Relaxed structures from a DFT study of Fe on B's site at the intrinsic stacking fault on (111) in BN (F-43m)

They can include metastable forms and reference structures, such as a clean host or a free molecule. Learned potentials proposed many of the starting structures, and made any amorphous part.

A guest at one site (B131FeN132, net moment 1 μB), relaxed in r2SCAN:
264
Lattice="7.6573 -4.4209 0 0 8.8419 0 0 0 22.9619" pbc="T T T"
N 1.096 2.315 1.42
N 6.345 -2.201 1.536
N 2.552 -0.154 1.478
N 0.002 0.004 1.535
N 5.096 0.005 1.539
N 7.631 0.026 1.536
N 6.401 2.22 1.54
N 3.961 2.287 1.478
N 2.549 4.417 1.535
N 5.12 4.439 1.539
N 1.268 6.609 1.539
N 3.83 6.609 1.54
B 7.615 -2.931 2.039
B 1.24 3.712 2.039
B 3.834 -0.767 2.06
B 6.367 -0.729 2.063
Fe 2.503 1.502 2.119
B 5.133 1.484 2.06
B 7.654 1.477 2.062
B 3.855 3.707 2.056
B 6.389 3.69 2.063
B 2.551 5.884 2.063
B 5.1 5.896 2.062
B 1.269 8.071 2.056
N 5.111 -2.951 3.633
N 1.285 -0.742 3.636
N 3.834 -0.744 3.639
N 6.384 -0.739 3.631
N 0.014 1.475 3.627
N 5.114 1.472 3.639
N 1.282 3.671 3.627
N 3.837 3.678 3.636
N 6.39 3.683 3.631
N 0.006 5.891 3.633
N 2.558 5.887 3.631
N 2.588 1.453 3.891
B 6.39 -3.688 4.153
B 5.111 -1.479 4.158
B 1.282 0.722 4.213
B 3.855 0.721 4.221
B 6.389 0.734 4.158
B 0.007 2.943 4.152
B 2.568 2.949 4.213
B 5.114 2.943 4.157
B 1.283 5.151 4.153
B 3.836 5.154 4.157
B 0.007 7.364 4.157
B 2.56 7.362 4.157
N 2.559 -1.478 5.724
N 5.115 -1.48 5.725
N 6.392 0.731 5.725
N 0.008 2.943 5.721
N 5.112 2.943 5.724
N 1.284 5.154 5.721
N 3.835 5.156 5.723
N 6.388 5.153 5.721
N 0.005 7.363 5.723
N 1.266 0.722 5.762
N 3.863 0.717 5.772
N 2.56 2.963 5.762
B 3.837 -2.214 6.244
B 6.389 -2.216 6.243
B 6.388 2.204 6.244
B 0.009 4.417 6.243
B 5.111 4.418 6.243
B 1.282 6.627 6.243
B 2.563 -0.01 6.264
B 5.123 -0.011 6.266
B 1.279 2.209 6.261
B 3.842 2.206 6.264
B 2.559 4.426 6.26
B 7.656 4.412 6.26
N 3.835 -2.213 7.808
N 6.388 -2.216 7.808
N 2.559 -0.007 7.818
N 5.12 -0.009 7.821
N 1.28 2.208 7.817
N 3.837 2.208 7.818
N 6.387 2.206 7.808
N 0.008 4.417 7.808
N 2.559 4.424 7.817
N 5.11 4.418 7.807
N 1.281 6.628 7.807
N 0 8.834 7.817
B 5.111 -2.951 8.327
B 3.837 -0.742 8.334
B 6.391 -0.743 8.333
B 0.003 1.469 8.332
B 2.558 1.47 8.334
B 5.114 1.468 8.334
B 1.282 3.683 8.332
B 3.835 3.683 8.332
B 6.384 3.679 8.331
B 0.006 5.891 8.327
B 2.558 5.894 8.331
B 1.28 8.1 8.332
N 5.109 -2.95 9.889
N 3.834 -0.74 9.892
N 6.388 -0.741 9.892
N 0.004 1.47 9.891
N 2.557 1.471 9.892
N 5.11 1.47 9.892
N 1.281 3.682 9.891
N 3.833 3.683 9.891
N 6.383 3.68 9.891
N 0.004 5.892 9.889
N 2.557 5.894 9.891
N 1.28 8.101 9.891
B 2.556 -1.476 10.415
B 5.11 -1.477 10.414
B 1.279 0.734 10.415
B 3.833 0.734 10.415
B 6.386 0.734 10.414
B 0.004 2.944 10.416
B 2.556 2.946 10.415
B 5.109 2.945 10.415
B 1.28 5.156 10.414
B 3.833 5.156 10.414
B 6.384 5.155 10.414
B 0.003 7.365 10.414
N 6.383 -3.686 11.986
N 2.555 -1.475 11.987
N 5.108 -1.476 11.986
N 1.278 0.735 11.986
N 3.831 0.735 11.987
N 6.384 0.735 11.986
N 0.003 2.945 11.987
N 2.555 2.946 11.986
N 5.107 2.946 11.987
N 1.278 5.157 11.986
N 3.831 5.157 11.986
N 0.002 7.366 11.986
B 5.107 -2.949 12.513
B 1.278 -0.738 12.513
B 3.831 -0.738 12.513
B 6.383 -0.738 12.513
B 0.002 1.472 12.513
B 2.554 1.472 12.513
B 5.107 1.472 12.513
B 1.278 3.683 12.513
B 3.83 3.683 12.513
B 6.383 3.683 12.513
B 0.002 5.893 12.513
B 2.554 5.893 12.513
N 5.105 -2.948 14.084
N 1.276 -0.737 14.084
N 3.829 -0.737 14.084
N 6.381 -0.737 14.084
N 0 1.473 14.084
N 2.552 1.473 14.084
N 5.105 1.473 14.084
N 1.276 3.684 14.084
N 3.829 3.684 14.084
N 6.381 3.684 14.084
N 0 5.894 14.084
N 2.553 5.894 14.084
B 6.381 -3.684 14.606
B 2.552 -1.474 14.607
B 5.104 -1.474 14.606
B 1.276 0.737 14.606
B 3.828 0.737 14.606
B 6.381 0.737 14.606
B 0 2.947 14.607
B 2.552 2.947 14.606
B 5.105 2.947 14.607
B 1.276 5.158 14.606
B 3.828 5.158 14.607
B 0 7.368 14.607
N 6.379 -3.683 16.165
N 2.551 -1.473 16.166
N 5.103 -1.473 16.165
N 7.655 -1.473 16.165
N 1.275 0.738 16.165
N 3.826 0.738 16.165
N 6.379 0.738 16.165
N 2.551 2.948 16.165
N 5.103 2.948 16.166
N 7.656 2.948 16.165
N 1.274 5.158 16.165
N 3.827 5.159 16.165
B 7.655 -4.42 16.684
B 3.826 -2.21 16.685
B 6.378 -2.209 16.684
B 2.55 0.001 16.685
B 5.102 0.002 16.683
B 7.655 0.001 16.684
B 1.274 2.211 16.685
B 3.826 2.212 16.685
B 6.379 2.211 16.685
B 2.55 4.422 16.684
B 5.103 4.422 16.685
B 1.274 6.632 16.685
N 7.654 -4.419 18.243
N 3.825 -2.209 18.245
N 6.376 -2.208 18.244
N 2.548 0.002 18.245
N 5.099 0.003 18.242
N 7.653 0.002 18.244
N 1.273 2.212 18.245
N 3.825 2.213 18.245
N 6.378 2.213 18.245
N 2.549 4.422 18.243
N 5.102 4.423 18.245
N 1.273 6.632 18.245
B 5.101 -2.945 18.765
B 7.653 -2.945 18.763
B 1.272 -0.735 18.763
B 3.824 -0.734 18.763
B 6.373 -0.732 18.76
B 2.548 1.476 18.765
B 5.1 1.476 18.763
B 7.653 1.476 18.765
B 1.272 3.687 18.763
B 3.825 3.686 18.763
B 6.379 3.687 18.763
B 2.549 5.894 18.763
N 5.1 -2.944 20.327
N 7.65 -2.943 20.321
N 3.822 -0.735 20.324
N 6.367 -0.729 20.316
N 2.547 1.476 20.327
N 5.099 1.478 20.324
N 7.652 1.476 20.327
N 1.269 3.688 20.321
N 3.825 3.687 20.323
N 6.381 3.689 20.322
N 2.548 5.892 20.322
N 1.272 8.106 20.323
B 6.378 -3.679 20.844
B 5.095 -1.469 20.844
B 7.638 -1.463 20.829
B 1.269 0.738 20.844
B 3.823 0.74 20.847
B 6.372 0.743 20.844
B 2.547 2.952 20.844
B 5.107 2.955 20.838
B 7.655 2.95 20.845
B 1.27 5.158 20.844
B 3.825 5.158 20.845
B 2.547 7.362 20.838
N 6.378 -3.677 22.409
N 5.091 -1.469 22.409
N 7.623 -1.454 22.369
N 1.266 0.739 22.404
N 3.824 0.739 22.411
N 6.37 0.746 22.409
N 2.545 2.955 22.404
N 5.116 2.96 22.39
N 1.268 5.157 22.409
N 3.826 5.157 22.41
N -0.001 7.371 22.41
N 2.546 7.352 22.39
B 7.655 -4.417 22.93
B 6.364 -2.201 22.923
B 2.546 -0.023 22.912
B 5.095 0.005 22.934
B 7.64 0.01 22.923
B 1.232 2.236 22.888
B 3.845 2.227 22.911
B 6.383 2.218 22.929
B 2.548 4.42 22.93
B 5.108 4.428 22.928
B 1.271 6.625 22.928
B 3.823 6.625 22.929

A guest at one site (B131FeN132, net moment 1 μB), relaxed in r2SCAN:
264
Lattice="7.6573 -4.4209 0 0 8.8419 0 0 0 22.9619" pbc="T T T"
N 3.83 -2.211 1.546
N 6.383 -2.211 1.546
N 0.001 -0.001 1.546
N 2.554 0 1.546
N 5.106 -0.001 1.546
N 1.278 2.21 1.546
N 3.83 2.21 1.546
N 6.382 2.21 1.546
N 0.001 4.42 1.546
N 2.554 4.42 1.546
N 5.106 4.42 1.546
N 1.277 6.631 1.546
B 5.106 -2.948 2.065
B 1.277 -0.737 2.066
B 3.83 -0.737 2.066
B 6.383 -0.738 2.065
B 0.002 1.473 2.065
B 2.554 1.473 2.066
B 5.106 1.473 2.066
B 1.278 3.683 2.065
B 3.83 3.683 2.066
B 6.382 3.683 2.065
B 0.001 5.894 2.065
B 2.554 5.894 2.065
N 5.106 -2.948 3.627
N 1.278 -0.737 3.628
N 3.83 -0.737 3.628
N 6.383 -0.738 3.628
N 0.002 1.473 3.628
N 2.554 1.473 3.629
N 5.106 1.473 3.628
N 1.278 3.683 3.628
N 3.83 3.683 3.628
N 6.382 3.683 3.628
N 0.001 5.894 3.627
N 2.554 5.895 3.628
B 6.383 -3.685 4.147
B 2.554 -1.473 4.148
B 5.106 -1.474 4.147
B 1.278 0.736 4.148
B 3.83 0.736 4.149
B 6.382 0.736 4.147
B 0.003 2.946 4.148
B 2.554 2.946 4.148
B 5.105 2.946 4.148
B 1.278 5.157 4.147
B 3.83 5.157 4.147
B 0.001 7.367 4.147
N 6.383 -3.685 5.707
N 2.554 -1.473 5.711
N 5.107 -1.474 5.708
N 1.278 0.736 5.713
N 3.83 0.736 5.713
N 6.382 0.736 5.708
N 0.003 2.946 5.711
N 2.554 2.946 5.713
N 5.105 2.946 5.711
N 1.278 5.157 5.707
N 3.83 5.157 5.708
N 0.001 7.367 5.708
B 3.83 -2.211 6.228
B 6.383 -2.211 6.227
B 0.001 -0.001 6.229
B 2.554 0.002 6.234
B 5.107 -0.001 6.229
B 1.28 2.208 6.234
B 3.828 2.208 6.234
B 6.383 2.21 6.228
B 0.001 4.42 6.227
B 2.554 4.421 6.229
B 5.107 4.421 6.227
B 1.278 6.63 6.227
N 3.83 -2.212 7.788
N 6.382 -2.211 7.787
N 2.554 0.002 7.804
N 5.108 -0.002 7.791
N 1.28 2.209 7.803
N 3.828 2.209 7.804
N 6.383 2.21 7.788
N 0.001 4.42 7.787
N 2.555 4.422 7.789
N 5.109 4.422 7.786
N 1.278 6.628 7.786
N 0.001 8.84 7.789
B 5.107 -2.947 8.307
B 7.654 -2.949 8.31
B 3.833 -0.742 8.311
B 6.384 -0.739 8.31
B 2.552 1.474 8.334
B 5.111 1.473 8.311
B 1.276 3.688 8.31
B 3.835 3.689 8.308
B 6.383 3.683 8.31
B 0.001 5.893 8.307
B 2.554 5.894 8.31
B 1.275 8.097 8.308
N 7.644 -2.951 9.864
N 5.108 -2.945 9.867
N 3.837 -0.749 9.866
N 6.388 -0.741 9.875
N 2.552 1.474 9.947
N 5.119 1.472 9.866
N 1.273 3.697 9.864
N 3.843 3.7 9.86
N 6.38 3.681 9.874
N 0 5.891 9.867
N 2.555 5.897 9.874
N 1.27 8.084 9.86
B 2.553 -1.475 10.399
B 5.117 -1.482 10.4
B 1.215 0.689 10.397
B 3.879 0.708 10.396
B 6.394 0.731 10.4
B 0.007 2.943 10.399
B 5.106 2.947 10.399
B 7.647 2.93 10.4
B 2.563 3.024 10.397
B 1.273 5.17 10.4
B 3.838 5.175 10.4
B 6.368 5.154 10.4
N 1.06 0.576 11.915
N 3.997 0.64 11.931
N 2.584 3.215 11.915
N 2.551 -1.467 11.975
N 5.133 -1.493 11.979
N 6.412 0.722 11.979
N 0.021 2.935 11.975
N 5.099 2.945 11.975
N 7.623 2.901 11.98
N 6.341 5.15 11.979
N 1.263 5.197 11.979
N 3.852 5.21 11.98
Fe 2.504 1.501 12.381
B 7.609 -2.98 12.509
B 5.107 -2.938 12.512
B 3.861 -0.763 12.51
B 6.397 -0.746 12.509
B 5.144 1.459 12.51
B 7.651 1.468 12.512
B 1.28 3.742 12.509
B 6.368 3.672 12.507
B 3.848 3.751 12.508
B 2.556 5.912 12.507
B 1.228 8.055 12.508
N 7.654 -2.953 14.086
N 5.107 -2.945 14.092
N 3.833 -0.739 14.086
N 6.386 -0.739 14.086
N 5.109 1.471 14.086
N 7.656 1.471 14.092
N 1.28 3.69 14.086
N 3.832 3.694 14.088
N 6.379 3.681 14.086
N 2.554 5.898 14.086
N 1.269 8.097 14.088
N 2.551 1.475 14.204
B 2.552 -1.474 14.609
B 5.108 -1.474 14.614
B 1.272 0.73 14.631
B 3.833 0.735 14.629
B 6.383 0.735 14.614
B 0.002 2.946 14.607
B 5.105 2.948 14.609
B 7.654 2.944 14.616
B 2.556 2.954 14.631
B 1.277 5.161 14.614
B 3.83 5.162 14.616
B 6.379 5.155 14.614
N 2.553 -1.473 16.175
N 5.108 -1.474 16.177
N 1.268 0.731 16.191
N 3.837 0.732 16.19
N 6.383 0.735 16.177
N 0.002 2.946 16.173
N 5.104 2.946 16.175
N 7.655 2.946 16.178
N 2.554 2.958 16.191
N 1.278 5.16 16.177
N 3.829 5.161 16.178
N 6.38 5.156 16.177
B 3.83 -2.209 16.697
B 6.382 -2.212 16.696
B 2.553 -0.002 16.702
B 5.109 -0.002 16.703
B 1.276 2.211 16.701
B 3.831 2.211 16.702
B 6.381 2.209 16.697
B 0.002 4.42 16.696
B 2.553 4.426 16.704
B 5.104 4.421 16.697
B 7.654 4.418 16.704
B 1.276 6.632 16.697
N 3.83 -2.21 18.26
N 6.383 -2.211 18.26
N 2.553 -0.001 18.263
N 5.108 -0.002 18.264
N 1.276 2.211 18.263
N 3.83 2.211 18.263
N 6.381 2.209 18.26
N 0.001 4.42 18.26
N 2.553 4.424 18.264
N 5.105 4.42 18.26
N 7.655 4.419 18.264
N 1.277 6.632 18.26
B 5.106 -2.948 18.78
B 1.276 -0.738 18.782
B 3.83 -0.737 18.782
B 6.383 -0.738 18.781
B 0 1.473 18.782
B 2.553 1.473 18.782
B 5.106 1.473 18.782
B 1.277 3.685 18.782
B 3.829 3.685 18.782
B 6.38 3.683 18.782
B 0.001 5.894 18.78
B 2.553 5.896 18.782
N 5.106 -2.948 20.343
N 1.277 -0.737 20.344
N 3.83 -0.737 20.344
N 6.383 -0.738 20.344
N 0.001 1.473 20.344
N 2.553 1.473 20.344
N 5.106 1.473 20.344
N 1.277 3.684 20.344
N 3.83 3.684 20.344
N 6.381 3.683 20.344
N 0.001 5.894 20.343
N 2.553 5.895 20.344
B 6.382 -3.685 20.863
B 2.553 -1.474 20.864
B 5.106 -1.474 20.863
B 1.277 0.736 20.864
B 3.83 0.736 20.864
B 6.382 0.736 20.863
B 0.001 2.947 20.864
B 2.553 2.947 20.864
B 5.106 2.947 20.864
B 1.277 5.158 20.863
B 3.83 5.158 20.863
B 0.001 7.368 20.863
N 6.382 -3.685 22.426
N 2.554 -1.474 22.426
N 5.106 -1.474 22.426
N 1.277 0.736 22.426
N 3.83 0.736 22.426
N 6.382 0.736 22.426
N 0.001 2.947 22.426
N 2.554 2.947 22.426
N 5.106 2.947 22.426
N 1.277 5.157 22.426
N 3.83 5.157 22.426
N 0.001 7.368 22.426
B 3.83 -2.211 22.945
B 6.382 -2.211 22.945
B 0.001 -0.001 22.945
B 2.554 0 22.946
B 5.106 -0.001 22.945
B 1.277 2.21 22.945
B 3.83 2.21 22.946
B 6.382 2.21 22.945
B 0.001 4.42 22.945
B 2.554 4.421 22.945
B 5.106 4.42 22.945
B 1.277 6.631 22.945

A guest at one site (B131FeN132, net moment 5 μB), relaxed in r2SCAN:
264
Lattice="7.6573 -4.4209 0 0 8.8419 0 0 0 22.9619" pbc="T T T"
N 3.829 -2.21 1.54
N 6.382 -2.211 1.541
N 0.001 0 1.54
N 2.553 0 1.54
N 5.105 0 1.54
N 1.277 2.21 1.54
N 3.829 2.21 1.541
N 6.382 2.21 1.54
N 0.001 4.421 1.54
N 2.553 4.421 1.54
N 5.106 4.421 1.54
N 1.277 6.631 1.541
B 5.105 -2.947 2.06
B 1.277 -0.737 2.059
B 3.829 -0.736 2.058
B 6.382 -0.737 2.06
B 0.001 1.474 2.06
B 2.553 1.474 2.059
B 5.106 1.474 2.06
B 1.277 3.683 2.058
B 3.829 3.684 2.06
B 6.382 3.684 2.058
B 0.001 5.894 2.06
B 2.553 5.894 2.06
N 5.105 -2.947 3.62
N 1.277 -0.737 3.62
N 3.828 -0.736 3.617
N 6.381 -0.737 3.62
N 0.001 1.473 3.62
N 2.553 1.473 3.62
N 5.106 1.474 3.62
N 1.277 3.682 3.617
N 3.83 3.684 3.62
N 6.383 3.685 3.617
N 0.001 5.894 3.62
N 2.553 5.894 3.62
B 6.382 -3.684 4.138
B 2.553 -1.474 4.138
B 5.102 -1.472 4.136
B 1.277 0.737 4.141
B 3.829 0.737 4.138
B 6.382 0.737 4.14
B 0.001 2.947 4.138
B 2.553 2.947 4.138
B 5.109 2.949 4.136
B 1.277 5.154 4.136
B 3.829 5.158 4.14
B 0.001 7.368 4.138
N 6.381 -3.683 5.698
N 5.099 -1.47 5.694
N 7.656 -1.474 5.698
N 1.277 0.737 5.704
N 3.83 0.738 5.698
N 6.382 0.737 5.702
N 2.555 2.947 5.698
N 5.112 2.951 5.694
N 1.277 5.15 5.694
N 3.829 5.158 5.702
N 0.002 7.367 5.698
N 2.552 7.367 5.698
B 3.825 -2.209 6.22
B 6.37 -2.204 6.209
B 0 0 6.222
B 2.554 0 6.222
B 5.103 0.003 6.22
B 1.277 2.211 6.222
B 3.841 2.217 6.208
B 6.386 2.212 6.22
B 0 4.417 6.22
B 2.554 4.417 6.22
B 5.108 4.424 6.22
B 1.277 6.618 6.209
N 6.357 -2.196 7.754
N 2.555 -0.001 7.787
N 5.101 0.006 7.784
N 7.655 -0.007 7.784
N 1.277 2.213 7.787
N 3.854 2.225 7.754
N 6.389 2.211 7.784
N 2.556 4.414 7.784
N 5.11 4.427 7.784
N 7.656 4.42 7.787
N 1.277 6.603 7.754
N 3.822 6.632 7.784
B 5.093 -2.941 8.302
B 7.62 -2.925 8.28
B 3.826 -0.735 8.309
B 6.37 -0.729 8.302
B 2.591 1.496 8.28
B 5.118 1.48 8.302
B 1.277 3.681 8.309
B 3.841 3.692 8.302
B 6.385 3.686 8.309
B 0 5.88 8.302
B 2.553 5.88 8.302
B 1.277 8.061 8.28
N 7.463 -2.835 9.796
N 2.748 1.586 9.796
N 1.277 7.88 9.796
N 3.822 -0.733 9.875
N 6.354 -0.71 9.875
N 7.648 1.436 9.875
N 5.143 1.484 9.875
N 1.277 3.676 9.875
N 3.857 3.711 9.875
N 6.389 3.688 9.875
N 2.563 5.857 9.875
N 5.068 5.905 9.875
B 5.091 -1.465 10.404
B 7.616 -1.444 10.394
Fe 1.277 0.737 10.421
B 6.382 0.737 10.402
B 3.876 0.759 10.394
B 7.653 2.896 10.394
B 2.595 2.977 10.394
B 5.12 2.956 10.404
B 1.277 5.141 10.404
B 3.829 5.158 10.402
B 6.335 5.179 10.394
B 2.558 7.317 10.394
N 6.38 -3.679 11.989
N 5.102 -1.472 11.985
N 7.653 -1.475 11.989
N 3.831 0.742 11.989
N 6.382 0.737 11.987
N 2.558 2.946 11.989
N 5.109 2.949 11.985
N 1.277 5.154 11.985
N 3.829 5.158 11.987
N 0.004 7.365 11.989
N 2.549 7.365 11.989
N 1.277 0.737 12.225
B 5.102 -2.946 12.518
B 3.828 -0.736 12.514
B 6.379 -0.735 12.518
B 5.109 1.475 12.518
B 1.277 3.682 12.514
B 3.832 3.686 12.518
B 6.383 3.685 12.514
B 0 5.891 12.518
B 2.553 5.891 12.518
B 7.643 -2.939 12.572
B 2.568 1.482 12.572
B 1.277 8.088 12.572
N 5.102 -2.946 14.095
N 7.64 -2.937 14.134
N 3.826 -0.735 14.095
N 6.378 -0.735 14.095
N 2.571 1.484 14.134
N 5.109 1.475 14.095
N 1.277 3.681 14.095
N 3.832 3.686 14.095
N 6.385 3.686 14.095
N 0 5.891 14.095
N 2.553 5.891 14.095
N 1.277 8.084 14.134
B 5.103 -1.472 14.618
B 7.653 -1.468 14.631
B 1.277 0.737 14.642
B 3.837 0.738 14.631
B 6.382 0.737 14.618
B 5.108 2.949 14.618
B 7.656 2.94 14.631
B 2.558 2.953 14.631
B 1.277 5.155 14.618
B 3.829 5.158 14.618
B 6.374 5.159 14.631
B 2.555 7.361 14.631
N 2.557 -1.477 16.188
N 5.106 -1.474 16.181
N 1.277 0.737 16.192
N 3.834 0.735 16.188
N 6.382 0.737 16.182
N 5.105 2.947 16.181
N 7.654 2.944 16.188
N 0 2.952 16.188
N 2.554 2.952 16.188
N 1.277 5.158 16.181
N 3.829 5.158 16.182
N 6.377 5.156 16.188
B 3.831 -2.212 16.704
B 6.38 -2.21 16.704
B 2.556 -0.002 16.707
B 5.107 -0.001 16.704
B 1.277 2.214 16.707
B 3.83 2.211 16.704
B 6.38 2.209 16.704
B 0 4.423 16.704
B 2.553 4.423 16.704
B 5.104 4.42 16.704
B 7.655 4.419 16.707
B 1.277 6.63 16.704
N 3.831 -2.211 18.265
N 6.381 -2.21 18.265
N 0 -0.001 18.266
N 2.554 -0.001 18.266
N 5.107 -0.001 18.265
N 1.277 2.212 18.266
N 3.83 2.211 18.265
N 6.38 2.21 18.265
N 0.001 4.422 18.265
N 2.553 4.422 18.265
N 5.104 4.42 18.265
N 1.277 6.631 18.265
B 5.106 -2.948 18.784
B 1.277 -0.737 18.784
B 3.83 -0.737 18.784
B 6.382 -0.737 18.784
B 0 1.474 18.784
B 2.553 1.474 18.784
B 5.105 1.473 18.784
B 1.277 3.685 18.784
B 3.829 3.684 18.784
B 6.381 3.683 18.784
B 0 5.895 18.784
B 2.553 5.895 18.784
N 5.106 -2.948 20.344
N 1.277 -0.737 20.344
N 3.83 -0.737 20.344
N 6.382 -0.737 20.344
N 0.001 1.474 20.344
N 2.553 1.474 20.344
N 5.105 1.473 20.344
N 1.277 3.685 20.344
N 3.829 3.684 20.344
N 6.381 3.684 20.344
N 0.001 5.895 20.344
N 2.553 5.895 20.344
B 6.382 -3.684 20.863
B 2.553 -1.474 20.863
B 5.106 -1.474 20.863
B 1.277 0.737 20.863
B 3.829 0.737 20.863
B 6.382 0.737 20.863
B 0.001 2.947 20.863
B 2.553 2.947 20.863
B 5.105 2.947 20.863
B 1.277 5.158 20.863
B 3.829 5.158 20.863
B 0.001 7.368 20.863
N 6.382 -3.684 22.423
N 2.553 -1.474 22.423
N 5.106 -1.474 22.423
N 1.277 0.737 22.423
N 3.829 0.737 22.423
N 6.382 0.737 22.423
N 0.001 2.947 22.423
N 2.553 2.947 22.423
N 5.105 2.947 22.423
N 1.277 5.158 22.423
N 3.829 5.158 22.423
N 0.001 7.368 22.423
B 3.829 -2.211 22.942
B 6.382 -2.211 22.942
B 0.001 0 22.942
B 2.553 0 22.942
B 5.106 0 22.942
B 1.277 2.21 22.942
B 3.829 2.21 22.942
B 6.382 2.21 22.942
B 0.001 4.421 22.942
B 2.553 4.421 22.942
B 5.105 4.421 22.942
B 1.277 6.631 22.942
